Relaxed surfaces of NiPNb8Te8 (P422)

Miller indices refer to the conventional cell with roughly a = 10.3 Å, c = 4.8 Å. A slab's termination, or an adsorbate's site, needn't be the most stable one. Unless it was free, the lattice is the bulk crystal's, which may come from another functional.

A (100) slab (8 Nb, 1 Ni, 1 P and 8 Te atoms), relaxed in r2SCAN+rVV10:
18
Lattice="4.7974 0 0 0 10.4794 0 0 0 22.0688" pbc="T T F"
Te 1.161 1.517 7.388
Te 3.637 8.963 7.388
Nb 3.595 0.881 8.896
Nb 1.203 9.598 8.896
Te 3.632 3.644 9.527
Te 1.166 6.836 9.527
Nb 1.201 2.136 10.151
Nb 3.596 8.343 10.151
Ni 0 0 11.034
P 2.399 0 11.034
Nb 3.596 2.136 11.918
Nb 1.201 8.343 11.918
Te 1.166 3.644 12.542
Te 3.632 6.836 12.542
Nb 1.203 0.881 13.173
Nb 3.595 9.598 13.173
Te 3.637 1.517 14.681
Te 1.161 8.963 14.681

A (100) slab (16 Nb, 2 Ni, 2 P and 16 Te atoms), relaxed in r2SCAN+rVV10:
36
Lattice="4.7974 0 0 0 20.9588 0 0 0 53.507" pbc="T T F"
Te 3.635 8.969 12.074
Te 1.162 11.99 12.074
Nb 1.202 9.594 13.582
Nb 3.595 11.365 13.582
Te 1.162 6.834 14.209
Te 3.635 14.125 14.209
Nb 3.595 8.342 14.834
Nb 1.202 12.617 14.834
Ni 0 10.479 15.72
P 2.399 10.479 15.72
Nb 1.202 8.342 16.605
Nb 3.595 12.617 16.605
Te 3.635 6.834 17.23
Te 1.162 14.125 17.23
Nb 3.595 9.594 17.857
Nb 1.202 11.365 17.857
Te 1.162 8.969 19.365
Te 3.635 11.99 19.365
Te 1.162 1.51 34.142
Te 3.635 19.449 34.142
Nb 3.595 0.885 35.65
Nb 1.202 20.074 35.65
Te 3.635 3.646 36.277
Te 1.162 17.313 36.277
Nb 1.202 2.138 36.902
Nb 3.595 18.821 36.902
Ni 0 0 37.788
P 2.399 0 37.788
Nb 3.595 2.138 38.673
Nb 1.202 18.821 38.673
Te 1.162 3.646 39.298
Te 3.635 17.313 39.298
Nb 1.202 0.885 39.925
Nb 3.595 20.074 39.925
Te 3.635 1.51 41.433
Te 1.162 19.449 41.433
